Relaxed structures from a DFT study of the bcc W(110) / 4 atomic planes of hcp Ti(0001) / fcc Cu(111) junction

They can include metastable forms and reference structures, such as a clean host or a free molecule. Learned potentials proposed many of the starting structures, and made any amorphous part.

The stack (Cu60Ti36W50), relaxed in r2SCAN under constraints:
146
Lattice="5.156 0 0 -2.4585 13.3252 0 0 0 42" pbc="T T F"
W 3.744 0.666 6.5
W 0.92 1.999 6.5
W 3.252 3.331 6.5
W 0.428 4.664 6.5
W 2.761 5.996 6.5
W -0.063 7.329 6.5
W 2.269 8.661 6.5
W -0.555 9.994 6.5
W 1.777 11.326 6.5
W -1.047 12.659 6.5
W 0 0 8.771
W 2.332 1.333 8.771
W -0.492 2.665 8.771
W 1.84 3.998 8.771
W -0.983 5.33 8.771
W 1.349 6.663 8.771
W -1.475 7.995 8.771
W 0.857 9.328 8.771
W -1.967 10.66 8.771
W 0.365 11.993 8.771
W 3.74 0.673 11.042
W 0.914 2.002 11.048
W 0.429 4.662 11.048
W 2.766 5.993 11.048
W -0.057 7.325 11.043
W 2.272 8.657 11.037
W -0.555 9.992 11.034
W 1.777 11.33 11.035
W -1.048 12.666 11.036
W 3.248 3.332 11.05
W 2.323 1.333 13.312
W 4.659 2.668 13.321
W 1.839 3.998 13.325
W -0.979 5.327 13.321
W 1.356 6.658 13.308
W -1.462 7.996 13.298
W 0.869 9.335 13.287
W -1.962 10.664 13.274
W 0.358 11.991 13.281
W 2.686 13.321 13.3
W 3.681 0.681 15.548
W 2.328 8.644 15.52
W 0.863 1.999 15.586
W 3.226 3.334 15.602
W 0.441 4.666 15.6
W 2.808 6 15.588
W 0.005 7.328 15.56
W -0.531 9.992 15.556
W 1.772 11.329 15.57
W -1.085 12.667 15.558
Ti -1.058 8.285 17.828
Ti 1.585 9.77 17.829
Ti 1.997 1.087 17.869
Ti 4.503 2.541 17.913
Ti 1.816 3.971 17.895
Ti -0.888 5.409 17.892
Ti 1.584 6.843 17.893
Ti 2.1 12.947 17.861
Ti -0.714 11.39 17.954
Ti 0.856 8.414 20.132
Ti -1.652 9.809 20.13
Ti 1.124 11.398 20.141
Ti 3.529 0.968 20.194
Ti 0.996 2.463 20.201
Ti 3.479 3.951 20.209
Ti 0.873 5.365 20.193
Ti 3.487 6.882 20.169
Ti -1.518 12.933 20.197
Ti -0.697 11.319 22.438
Ti 4.381 2.44 22.497
Ti 1.794 6.893 22.472
Ti -0.761 8.374 22.54
Ti 1.858 9.853 22.518
Ti 1.798 0.984 22.568
Ti 1.792 3.933 22.577
Ti -0.782 5.406 22.564
Ti 1.883 12.807 22.553
Ti 0.963 5.489 24.748
Ti 3.464 6.906 24.732
Ti 0.985 8.349 24.724
Ti -1.575 9.932 24.721
Ti 0.934 11.333 24.726
Ti -1.536 12.775 24.73
Ti 3.524 1.031 24.756
Ti 0.865 2.455 24.762
Ti 3.533 3.894 24.756
Cu 4.382 2.515 26.943
Cu 1.842 6.963 26.926
Cu -0.695 11.396 26.922
Cu 2.995 0.189 27.024
Cu 0.449 0.414 26.994
Cu 1.939 2.535 27.01
Cu 0.464 4.63 27.022
Cu 3.067 4.863 27.005
Cu -0.603 6.974 26.986
Cu 3.084 9.077 27.004
Cu 0.532 9.299 26.991
Cu 2.014 11.42 26.983
Cu -0.736 9.928 29.05
Cu 1.788 1.043 29.063
Cu 4.339 1.043 29.057
Cu 0.526 3.23 29.065
Cu 3.122 3.286 29.063
Cu -0.748 5.49 29.06
Cu 1.801 5.491 29.057
Cu 0.581 7.726 29.051
Cu 3.144 7.673 29.053
Cu 1.871 9.928 29.052
Cu 0.606 12.109 29.057
Cu -1.956 12.164 29.05
Cu 0.491 1.768 31.1
Cu 3.07 1.78 31.098
Cu 1.805 3.996 31.093
Cu 4.39 4 31.101
Cu 0.532 6.224 31.097
Cu 3.11 6.212 31.098
Cu -0.734 8.436 31.089
Cu 1.851 8.44 31.096
Cu 0.572 10.65 31.096
Cu 3.15 10.662 31.095
Cu -0.688 12.88 31.098
Cu 1.884 12.876 31.09
Cu 0.468 0.287 33.128
Cu 3.046 0.287 33.128
Cu 1.777 2.508 33.128
Cu 4.355 2.508 33.128
Cu 0.508 4.729 33.128
Cu 3.086 4.729 33.128
Cu -0.761 6.95 33.128
Cu 1.817 6.95 33.128
Cu 0.548 9.171 33.128
Cu 3.126 9.171 33.128
Cu -0.721 11.392 33.128
Cu 1.856 11.392 33.128
Cu 1.754 1.022 35.167
Cu 4.332 1.022 35.167
Cu 0.485 3.243 35.167
Cu 3.063 3.243 35.167
Cu -0.784 5.464 35.167
Cu 1.794 5.464 35.167
Cu 0.525 7.685 35.167
Cu 3.103 7.685 35.167
Cu -0.745 9.906 35.167
Cu 1.833 9.906 35.167
Cu -2.014 12.126 35.167
Cu 0.564 12.126 35.167

The stack (Cu60Ti36W50), relaxed in r2SCAN under constraints:
146
Lattice="5.156 0 0 -2.4585 13.3252 0 0 0 42" pbc="T T F"
W 3.744 0.666 6.5
W 0.92 1.999 6.5
W 3.252 3.331 6.5
W 0.428 4.664 6.5
W 2.761 5.996 6.5
W -0.063 7.329 6.5
W 2.269 8.661 6.5
W -0.555 9.994 6.5
W 1.777 11.326 6.5
W -1.047 12.659 6.5
W 0 0 8.771
W 2.332 1.333 8.771
W -0.492 2.665 8.771
W 1.84 3.998 8.771
W -0.983 5.33 8.771
W 1.349 6.663 8.771
W -1.475 7.995 8.771
W 0.857 9.328 8.771
W -1.967 10.66 8.771
W 0.365 11.993 8.771
W 0.92 1.996 11.048
W 3.257 3.327 11.048
W 0.434 4.659 11.043
W 2.764 5.99 11.038
W -0.063 7.325 11.034
W 2.268 8.663 11.035
W -0.556 9.999 11.036
W 1.773 11.332 11.041
W -1.053 12.661 11.047
W 3.739 0.666 11.05
W 5.149 0.001 13.319
W 2.329 1.331 13.325
W -0.489 2.66 13.322
W 1.846 3.99 13.31
W -0.972 5.328 13.299
W 1.36 6.668 13.289
W -1.469 7.998 13.275
W 0.85 9.324 13.279
W 3.177 10.653 13.297
W 0.355 11.99 13.311
W 2.821 5.976 15.522
W 1.715 11.34 15.544
W 3.713 0.665 15.601
W 0.926 1.998 15.6
W 3.295 3.332 15.591
W 0.494 4.661 15.564
W -0.036 7.323 15.552
W 2.267 8.66 15.57
W -0.589 9.998 15.561
W -1.108 12.657 15.583
Ti -0.595 5.603 17.832
Ti 2.031 7.084 17.824
Ti 2.292 1.293 17.896
Ti -0.411 2.729 17.894
Ti 2.057 4.165 17.898
Ti 2.545 10.262 17.864
Ti 0.004 11.727 17.867
Ti 2.516 13.186 17.912
Ti -0.29 8.683 17.955
Ti 1.311 5.732 20.135
Ti -1.206 7.117 20.133
Ti 1.579 8.71 20.137
Ti 3.945 1.27 20.211
Ti 1.337 2.681 20.197
Ti 3.952 4.195 20.174
Ti -1.059 10.249 20.193
Ti 1.532 11.615 20.197
Ti -0.999 13.106 20.199
Ti -0.237 8.64 22.437
Ti 2.257 4.212 22.474
Ti -0.302 5.686 22.546
Ti 2.309 7.17 22.522
Ti 2.385 13.086 22.499
Ti 2.255 1.246 22.58
Ti -0.325 2.723 22.568
Ti 2.345 10.119 22.553
Ti -0.206 11.625 22.568
Ti 1.424 2.804 24.749
Ti 3.922 4.225 24.74
Ti 1.45 5.668 24.73
Ti -1.116 7.248 24.721
Ti 1.391 8.653 24.73
Ti -1.072 10.094 24.733
Ti 3.999 1.213 24.761
Ti 1.525 11.671 24.754
Ti -1.134 13.099 24.765
Cu 2.269 4.249 26.931
Cu -0.268 8.682 26.924
Cu 2.35 13.126 26.946
Cu 0.885 1.915 27.012
Cu 3.481 2.141 27.013
Cu -0.177 4.251 27.001
Cu 3.506 6.362 26.994
Cu 0.946 6.577 26.999
Cu 2.44 8.696 26.996
Cu 0.959 10.8 27.012
Cu -1.594 11.018 27.001
Cu -0.094 13.137 27.023
Cu 0.948 0.514 29.066
Cu 3.544 0.567 29.069
Cu -0.327 2.768 29.064
Cu 2.219 2.773 29.061
Cu 1.004 5.008 29.059
Cu 3.565 4.958 29.055
Cu -0.318 7.21 29.053
Cu 2.292 7.207 29.056
Cu -1.534 9.445 29.057
Cu 1.027 9.394 29.057
Cu -0.25 11.647 29.066
Cu 2.3 11.65 29.06
Cu 2.224 1.276 31.098
Cu 4.81 1.28 31.106
Cu 0.951 3.503 31.103
Cu 3.529 3.493 31.101
Cu -0.314 5.716 31.093
Cu 2.271 5.721 31.101
Cu 0.991 7.931 31.099
Cu 3.569 7.942 31.1
Cu -0.268 10.16 31.102
Cu 2.304 10.156 31.094
Cu -1.548 12.373 31.103
Cu 1.031 12.384 31.103
Cu 0.926 2.007 33.133
Cu 3.504 2.007 33.133
Cu -0.343 4.228 33.133
Cu 2.235 4.228 33.133
Cu 0.966 6.449 33.133
Cu 3.544 6.449 33.133
Cu -0.303 8.67 33.133
Cu 2.275 8.67 33.133
Cu -1.572 10.891 33.133
Cu 1.006 10.891 33.133
Cu -0.263 13.112 33.133
Cu 2.315 13.112 33.133
Cu 0.903 0.521 35.172
Cu 3.481 0.521 35.172
Cu -0.366 2.742 35.172
Cu 2.212 2.742 35.172
Cu 0.943 4.963 35.172
Cu 3.521 4.963 35.172
Cu -0.326 7.184 35.172
Cu 2.252 7.184 35.172
Cu -1.595 9.405 35.172
Cu 0.983 9.405 35.172
Cu -0.286 11.626 35.172
Cu 2.292 11.626 35.172

The stack (Cu60Ti36W50), relaxed in r2SCAN under constraints:
146
Lattice="5.156 0 0 -2.4585 13.3252 0 0 0 42" pbc="T T F"
W 3.744 0.666 6.5
W 0.92 1.999 6.5
W 3.252 3.331 6.5
W 0.428 4.664 6.5
W 2.761 5.996 6.5
W -0.063 7.329 6.5
W 2.269 8.661 6.5
W -0.555 9.994 6.5
W 1.777 11.326 6.5
W -1.047 12.659 6.5
W 0 0 8.771
W 2.332 1.333 8.771
W -0.492 2.665 8.771
W 1.84 3.998 8.771
W -0.983 5.33 8.771
W 1.349 6.663 8.771
W -1.475 7.995 8.771
W 0.857 9.328 8.771
W -1.967 10.66 8.771
W 0.365 11.993 8.771
W 3.744 0.663 11.049
W 0.925 1.994 11.048
W 3.258 3.326 11.044
W 0.432 4.658 11.038
W 2.761 5.992 11.034
W -0.063 7.33 11.035
W 2.268 8.666 11.036
W -0.558 9.999 11.041
W 1.771 11.328 11.047
W -1.051 12.659 11.05
W 2.335 1.327 13.322
W -0.485 2.657 13.31
W 1.852 3.995 13.299
W -0.971 5.334 13.289
W 1.354 6.664 13.275
W 3.675 7.991 13.279
W 0.845 9.32 13.298
W 3.179 10.657 13.311
W 0.359 11.993 13.319
W 2.695 13.323 13.325
W 0.489 4.643 15.525
W -0.616 10.005 15.546
W 3.751 0.664 15.602
W 0.964 1.997 15.591
W 3.318 3.326 15.565
W 2.79 5.988 15.552
W -0.064 7.326 15.572
W 2.235 8.664 15.561
W 1.718 11.323 15.583
W -1.078 12.657 15.601
Ti 2.232 4.271 17.841
Ti -0.293 5.749 17.835
Ti 2.414 1.394 17.9
Ti -0.275 2.827 17.893
Ti 2.53 7.341 17.947
Ti 0.203 8.923 17.873
Ti 2.826 10.391 17.873
Ti 0.183 11.848 17.909
Ti 2.657 13.282 17.904
Ti 4.144 4.374 20.142
Ti 1.631 5.801 20.142
Ti -0.778 7.368 20.147
Ti 4.17 1.36 20.205
Ti 1.601 2.859 20.181
Ti 1.773 8.894 20.197
Ti -0.792 10.296 20.206
Ti 1.806 11.766 20.208
Ti -0.835 13.242 20.216
Ti -0.073 2.874 22.52
Ti 2.528 4.342 22.549
Ti -0.03 5.829 22.525
Ti 2.587 7.306 22.487
Ti 0.051 11.752 22.542
Ti 2.494 1.383 22.569
Ti 0.022 8.776 22.554
Ti 2.61 10.279 22.57
Ti 2.627 13.227 22.58
Ti 4.298 4.364 24.748
Ti 1.673 5.845 24.735
Ti -0.921 7.351 24.748
Ti 4.212 1.4 24.763
Ti 1.61 2.919 24.758
Ti 1.775 8.786 24.754
Ti -0.844 10.269 24.765
Ti 1.708 11.796 24.781
Ti -0.768 13.234 24.779
Cu 0.91 4.496 26.939
Cu -1.628 8.931 26.948
Cu 3.449 0.05 26.958
Cu 2.281 2.205 27.042
Cu -0.317 2.386 26.997
Cu 3.376 4.54 27.043
Cu -0.256 6.65 27.038
Cu 2.299 6.822 26.984
Cu 0.838 8.986 27.044
Cu -0.242 11.268 27.004
Cu 0.754 0.101 27.06
Cu 2.362 11.086 27.06
Cu 3.528 1.542 29.084
Cu 0.916 1.565 29.09
Cu -0.363 3.799 29.076
Cu 2.2 3.758 29.087
Cu 0.99 5.983 29.078
Cu 3.533 6.005 29.082
Cu -0.337 8.197 29.088
Cu 2.254 8.235 29.075
Cu -1.547 10.42 29.089
Cu 0.993 10.443 29.091
Cu 2.278 12.639 29.098
Cu -0.285 12.68 29.085
Cu 2.216 0.826 31.126
Cu 4.795 0.817 31.131
Cu 0.936 3.043 31.13
Cu 3.52 3.043 31.121
Cu -0.323 5.268 31.123
Cu 2.257 5.259 31.128
Cu 0.982 7.482 31.12
Cu 3.553 7.482 31.129
Cu -0.281 9.697 31.132
Cu 2.295 9.706 31.125
Cu -1.557 11.924 31.124
Cu 1.014 11.923 31.133
Cu 0.933 0.088 33.162
Cu 3.511 0.088 33.162
Cu -0.336 2.309 33.162
Cu 2.242 2.309 33.162
Cu 0.973 4.53 33.162
Cu 3.551 4.53 33.162
Cu -0.296 6.751 33.162
Cu 2.282 6.751 33.162
Cu -1.566 8.972 33.162
Cu 1.012 8.972 33.162
Cu -0.257 11.193 33.162
Cu 2.321 11.193 33.162
Cu 0.956 1.574 35.201
Cu 3.534 1.574 35.201
Cu -0.313 3.795 35.201
Cu 2.265 3.795 35.201
Cu 0.996 6.016 35.201
Cu 3.574 6.016 35.201
Cu -0.273 8.237 35.201
Cu 2.305 8.237 35.201
Cu -1.542 10.458 35.201
Cu 1.036 10.458 35.201
Cu -0.234 12.679 35.201
Cu 2.344 12.679 35.201

The stack (Cu60Ti36W50), relaxed in r2SCAN under constraints:
146
Lattice="5.156 0 0 -2.4585 13.3252 0 0 0 42" pbc="T T F"
W 3.744 0.666 6.5
W 0.92 1.999 6.5
W 3.252 3.331 6.5
W 0.428 4.664 6.5
W 2.761 5.996 6.5
W -0.063 7.329 6.5
W 2.269 8.661 6.5
W -0.555 9.994 6.5
W 1.777 11.326 6.5
W -1.047 12.659 6.5
W 0 0 8.771
W 2.332 1.333 8.771
W -0.492 2.665 8.771
W 1.84 3.998 8.771
W -0.983 5.33 8.771
W 1.349 6.663 8.771
W -1.475 7.995 8.771
W 0.857 9.328 8.771
W -1.967 10.66 8.771
W 0.365 11.993 8.771
W 3.738 0.669 11.048
W 3.253 3.329 11.048
W 0.434 4.661 11.048
W 2.767 5.992 11.042
W -0.06 7.324 11.037
W 2.269 8.659 11.034
W -0.554 9.997 11.035
W 1.776 11.334 11.036
W -1.05 12.665 11.042
W 0.916 2 11.05
W 5.147 0.001 13.312
W 2.327 1.336 13.321
W 4.663 2.665 13.325
W 1.845 3.995 13.321
W -0.976 5.325 13.308
W 1.362 6.664 13.297
W -1.463 8.003 13.287
W 0.862 9.332 13.274
W 3.182 10.658 13.281
W 0.354 11.989 13.3
W -0.004 7.311 15.52
W -1.109 12.673 15.549
W 3.687 0.667 15.586
W 0.895 2.001 15.602
W 3.265 3.334 15.6
W 0.477 4.667 15.588
W 2.829 5.995 15.559
W 2.293 8.66 15.557
W -0.56 9.996 15.57
W 1.739 11.335 15.557
Ti 1.77 6.954 17.829
Ti -0.74 8.441 17.831
Ti 2.173 1.209 17.913
Ti 4.642 2.64 17.896
Ti 1.939 4.077 17.891
Ti -0.745 5.512 17.892
Ti -0.229 11.616 17.862
Ti 2.365 13.08 17.869
Ti 2.115 10.059 17.952
Ti 3.688 7.084 20.132
Ti 1.174 8.481 20.13
Ti -1.207 10.063 20.141
Ti 3.822 1.128 20.201
Ti 1.155 2.622 20.209
Ti 3.697 4.037 20.192
Ti 1.157 5.548 20.168
Ti 1.313 11.601 20.197
Ti -1.261 12.966 20.195
Ti 2.131 9.989 22.44
Ti 2.051 1.11 22.498
Ti -0.534 5.562 22.473
Ti 2.067 7.044 22.534
Ti -0.47 8.521 22.525
Ti -0.443 11.477 22.547
Ti 4.621 2.603 22.57
Ti 2.046 4.074 22.57
Ti 2.166 12.976 22.574
Ti 3.797 4.154 24.749
Ti 1.141 5.585 24.731
Ti 3.804 7.012 24.726
Ti 1.259 8.597 24.723
Ti -1.389 10.012 24.725
Ti 1.284 11.438 24.731
Ti 3.697 1.135 24.76
Ti 1.197 2.557 24.757
Ti -1.258 13.022 24.757
Cu 2.08 1.171 26.941
Cu -0.459 5.621 26.924
Cu 2.161 10.055 26.92
Cu 4.798 1.193 26.999
Cu 3.334 3.277 27.021
Cu 0.764 3.516 27.009
Cu 2.255 5.632 26.977
Cu 0.799 7.725 27.005
Cu 3.388 7.953 26.995
Cu -0.282 10.078 26.974
Cu -1.745 12.162 27.025
Cu 0.848 12.394 26.998
Cu 0.82 0.427 29.064
Cu 3.39 0.476 29.061
Cu -0.466 2.669 29.065
Cu 2.078 2.658 29.068
Cu 0.851 4.925 29.057
Cu 3.437 4.873 29.054
Cu -0.457 7.102 29.058
Cu 2.153 7.111 29.054
Cu 0.898 9.313 29.05
Cu -1.687 9.363 29.052
Cu -0.385 11.549 29.059
Cu 2.157 11.538 29.065
Cu 2.086 1.181 31.109
Cu 4.67 1.184 31.104
Cu 0.814 3.41 31.103
Cu 3.39 3.401 31.101
Cu -0.452 5.624 31.106
Cu 2.132 5.628 31.101
Cu 0.853 7.841 31.097
Cu 3.433 7.85 31.099
Cu -0.407 10.066 31.1
Cu 2.165 10.062 31.106
Cu -1.686 12.28 31.101
Cu 0.894 12.29 31.103
Cu 0.789 1.915 33.133
Cu 3.367 1.915 33.133
Cu -0.48 4.136 33.133
Cu 2.098 4.136 33.133
Cu 0.829 6.357 33.133
Cu 3.407 6.357 33.133
Cu -0.44 8.577 33.133
Cu 2.138 8.577 33.133
Cu -1.709 10.798 33.133
Cu 0.869 10.798 33.133
Cu -0.4 13.019 33.133
Cu 2.178 13.019 33.133
Cu 0.766 0.429 35.172
Cu 3.344 0.429 35.172
Cu 2.075 2.649 35.172
Cu 4.653 2.649 35.172
Cu 0.806 4.87 35.172
Cu 3.384 4.87 35.172
Cu -0.463 7.091 35.172
Cu 2.115 7.091 35.172
Cu 0.846 9.312 35.172
Cu 3.424 9.312 35.172
Cu -0.423 11.533 35.172
Cu 2.154 11.533 35.172

The stack (Cu59Ti36W50), relaxed in r2SCAN under constraints:
145
Lattice="5.156 0 0 -2.4585 13.3252 0 0 0 42" pbc="T T F"
W 3.744 0.666 6.5
W 0.92 1.999 6.5
W 3.252 3.331 6.5
W 0.428 4.664 6.5
W 2.761 5.996 6.5
W -0.063 7.329 6.5
W 2.269 8.661 6.5
W -0.555 9.994 6.5
W 1.777 11.326 6.5
W -1.047 12.659 6.5
W 0 0 8.771
W 2.332 1.333 8.771
W -0.492 2.665 8.771
W 1.84 3.998 8.771
W -0.983 5.33 8.771
W 1.349 6.663 8.771
W -1.475 7.995 8.771
W 0.857 9.328 8.771
W -1.967 10.66 8.771
W 0.365 11.993 8.771
W 3.745 0.662 11.048
W 0.926 1.994 11.046
W 3.258 3.326 11.041
W 0.431 4.658 11.035
W 2.76 5.993 11.033
W -0.063 7.332 11.035
W 2.268 8.668 11.037
W -0.559 9.999 11.043
W 1.771 11.328 11.049
W -1.05 12.658 11.05
W 2.336 1.326 13.318
W -0.485 2.658 13.303
W 1.853 3.998 13.292
W -0.973 5.338 13.282
W 1.353 6.666 13.27
W 3.673 7.993 13.282
W 0.845 9.323 13.303
W 3.18 10.66 13.315
W 0.359 11.993 13.322
W 2.695 13.322 13.324
W 3.319 3.328 15.548
W 0.485 4.648 15.511
W 3.761 0.665 15.599
W 0.971 1.997 15.58
W 2.78 5.997 15.555
W -0.074 7.333 15.569
W 2.223 8.673 15.555
W -0.621 10.004 15.561
W 1.722 11.325 15.594
W -1.069 12.658 15.604
Ti 2.276 4.295 17.813
Ti -0.229 5.791 17.829
Ti 2.435 1.41 17.892
Ti -0.248 2.856 17.857
Ti 2.681 7.457 17.938
Ti 0.305 8.97 17.881
Ti 2.875 10.434 17.898
Ti 0.227 11.873 17.915
Ti 2.693 13.301 17.906
Ti 1.626 2.899 20.139
Ti 4.208 4.399 20.106
Ti 1.737 5.859 20.09
Ti 4.238 1.416 20.16
Ti -0.689 7.456 20.156
Ti 1.831 8.947 20.227
Ti -0.724 10.335 20.244
Ti 1.828 11.796 20.222
Ti -0.761 13.226 20.226
Ti 0.05 5.888 22.417
Ti 2.616 7.307 22.436
Ti 5.095 0 22.512
Ti 2.561 1.43 22.474
Ti -0.044 2.916 22.477
Ti 2.554 4.404 22.474
Ti 0.075 8.917 22.629
Ti 2.847 10.345 22.617
Ti 0.118 11.699 22.657
Ti 4.185 1.496 24.695
Ti 1.694 2.914 24.668
Ti 4.285 4.454 24.653
Ti 1.647 5.9 24.662
Ti -0.836 7.358 24.675
Ti 1.905 8.858 24.694
Ti 1.937 11.802 24.737
Ti -0.77 13.29 24.709
Ti -0.634 10.313 25.371
Cu 0.739 8.05 26.842
Cu 2.129 1.413 26.874
Cu 3.359 3.553 26.87
Cu 0.756 3.694 26.891
Cu -0.419 5.859 26.863
Cu 3.313 8.131 26.888
Cu 1.992 10.297 26.887
Cu -1.762 12.426 26.915
Cu 0.787 12.549 26.88
Cu 4.801 1.401 27.034
Cu 2.24 5.822 27.016
Cu -0.497 7.337 28.941
Cu 0.802 9.54 28.912
Cu -1.751 9.575 28.902
Cu -0.418 11.735 28.92
Cu 0.835 0.623 28.996
Cu 3.377 0.661 28.968
Cu -0.48 2.897 28.986
Cu 2.082 2.882 28.96
Cu 0.826 5.122 28.977
Cu 3.437 5.082 28.989
Cu 2.086 7.356 28.957
Cu 2.135 11.76 28.957
Cu 0.807 2.143 31.004
Cu 3.382 2.148 31
Cu -0.459 4.373 31.016
Cu 2.113 4.37 31
Cu 0.826 6.604 30.997
Cu 3.402 6.598 30.995
Cu -0.445 8.82 30.975
Cu 2.137 8.825 30.982
Cu -1.697 11.033 30.98
Cu 0.872 11.025 30.985
Cu -0.368 13.239 31.004
Cu 2.199 13.249 31.003
Cu 2.097 1.418 33.028
Cu 4.675 1.418 33.028
Cu 0.828 3.639 33.028
Cu 3.406 3.639 33.028
Cu -0.441 5.86 33.028
Cu 2.137 5.86 33.028
Cu 0.868 8.081 33.028
Cu 3.446 8.081 33.028
Cu -0.401 10.302 33.028
Cu 2.177 10.302 33.028
Cu -1.67 12.523 33.028
Cu 0.908 12.523 33.028
Cu 0.811 0.684 35.067
Cu 3.389 0.684 35.067
Cu -0.458 2.905 35.067
Cu 2.12 2.905 35.067
Cu 0.851 5.126 35.067
Cu 3.429 5.126 35.067
Cu -0.418 7.346 35.067
Cu 2.16 7.346 35.067
Cu -1.687 9.567 35.067
Cu 0.891 9.567 35.067
Cu -0.378 11.788 35.067
Cu 2.2 11.788 35.067

The stack (Cu59Ti36W50), relaxed in r2SCAN under constraints:
145
Lattice="5.156 0 0 -2.4585 13.3252 0 0 0 42" pbc="T T F"
W 3.744 0.666 6.5
W 0.92 1.999 6.5
W 3.252 3.331 6.5
W 0.428 4.664 6.5
W 2.761 5.996 6.5
W -0.063 7.329 6.5
W 2.269 8.661 6.5
W -0.555 9.994 6.5
W 1.777 11.326 6.5
W -1.047 12.659 6.5
W 0 0 8.771
W 2.332 1.333 8.771
W -0.492 2.665 8.771
W 1.84 3.998 8.771
W -0.983 5.33 8.771
W 1.349 6.663 8.771
W -1.475 7.995 8.771
W 0.857 9.328 8.771
W -1.967 10.66 8.771
W 0.365 11.993 8.771
W 3.738 0.666 11.05
W 0.919 1.996 11.048
W 3.255 3.326 11.048
W 0.433 4.658 11.043
W 2.763 5.989 11.036
W -0.064 7.324 11.033
W 2.268 8.662 11.033
W -0.556 10 11.034
W 1.774 11.332 11.039
W -1.054 12.662 11.046
W 5.148 0.003 13.317
W 2.327 1.332 13.326
W -0.491 2.66 13.322
W 1.845 3.99 13.309
W -0.974 5.327 13.297
W 1.36 6.668 13.285
W -1.469 7.999 13.271
W 0.851 9.326 13.273
W 3.177 10.656 13.293
W 0.353 11.992 13.308
W 2.823 5.977 15.518
W -0.031 7.322 15.538
W 1.714 11.343 15.541
W 3.708 0.666 15.604
W 0.924 1.998 15.605
W 3.294 3.33 15.594
W 0.493 4.66 15.565
W 2.268 8.664 15.563
W -0.588 10.002 15.557
W -1.11 12.66 15.581
Ti -0.622 5.586 17.832
Ti 1.997 7.07 17.807
Ti 2.285 1.285 17.922
Ti -0.415 2.716 17.904
Ti 2.048 4.144 17.894
Ti -0.353 8.64 17.919
Ti 2.49 10.258 17.872
Ti -0.012 11.726 17.868
Ti 2.505 13.181 17.914
Ti 1.309 5.708 20.105
Ti -1.237 7.125 20.11
Ti 1.504 8.689 20.111
Ti -1.046 10.214 20.15
Ti 1.304 2.678 20.221
Ti 3.925 4.141 20.184
Ti 1.53 11.686 20.215
Ti -1.064 13.102 20.219
Ti 3.953 1.244 20.259
Ti -0.329 5.662 22.449
Ti -0.291 8.632 22.436
Ti 2.205 4.235 22.463
Ti 2.249 7.154 22.469
Ti 2.334 10.12 22.455
Ti -0.271 11.566 22.515
Ti 2.403 1.23 22.625
Ti 2.365 13.18 22.646
Ti -0.35 2.635 22.664
Ti 1.503 2.733 24.714
Ti 3.933 4.235 24.696
Ti 1.296 5.702 24.665
Ti -1.183 7.158 24.652
Ti 1.406 8.686 24.658
Ti -1.212 10.077 24.681
Ti 1.473 11.621 24.704
Ti -0.985 13.106 24.737
Ti 4.092 1.263 25.374
Cu 1.562 1.286 26.894
Cu 2.943 3.436 26.903
Cu 0.36 3.539 26.856
Cu -0.741 5.728 26.862
Cu 0.455 7.901 26.879
Cu 3.054 8.038 26.873
Cu 1.843 10.167 26.875
Cu -2.147 12.365 26.882
Cu 0.454 12.468 26.909
Cu 1.931 5.775 27.007
Cu -0.646 10.202 27.035
Cu 0.362 0.539 28.928
Cu 2.965 0.574 28.927
Cu 4.301 2.74 28.911
Cu 1.699 2.754 28.958
Cu 3.098 4.947 28.984
Cu 0.495 4.983 28.955
Cu -0.813 7.195 28.963
Cu 1.783 7.226 28.984
Cu 0.537 9.401 28.999
Cu 3.093 9.442 28.985
Cu -0.806 11.69 28.985
Cu 1.763 11.651 28.965
Cu 1.681 1.264 30.993
Cu 4.263 1.271 30.988
Cu 0.415 3.484 30.996
Cu 3.002 3.474 31.001
Cu -0.826 5.707 31.013
Cu 1.753 5.704 31.004
Cu 0.472 7.925 31.018
Cu 3.057 7.933 31.015
Cu -0.788 10.163 31.011
Cu 1.787 10.156 31.019
Cu -2.085 12.382 31.009
Cu 0.503 12.385 31.007
Cu 0.399 1.993 33.038
Cu 2.977 1.993 33.038
Cu 1.708 4.214 33.038
Cu 4.285 4.214 33.038
Cu 0.438 6.434 33.038
Cu 3.016 6.434 33.038
Cu -0.831 8.655 33.038
Cu 1.747 8.655 33.038
Cu 0.478 10.876 33.038
Cu 3.056 10.876 33.038
Cu -0.791 13.097 33.038
Cu 1.787 13.097 33.038
Cu 0.376 0.506 35.077
Cu 2.954 0.506 35.077
Cu 1.684 2.727 35.077
Cu 4.262 2.727 35.077
Cu 0.415 4.948 35.077
Cu 2.993 4.948 35.077
Cu -0.854 7.169 35.077
Cu 1.724 7.169 35.077
Cu 0.455 9.39 35.077
Cu 3.033 9.39 35.077
Cu -0.814 11.611 35.077
Cu 1.764 11.611 35.077
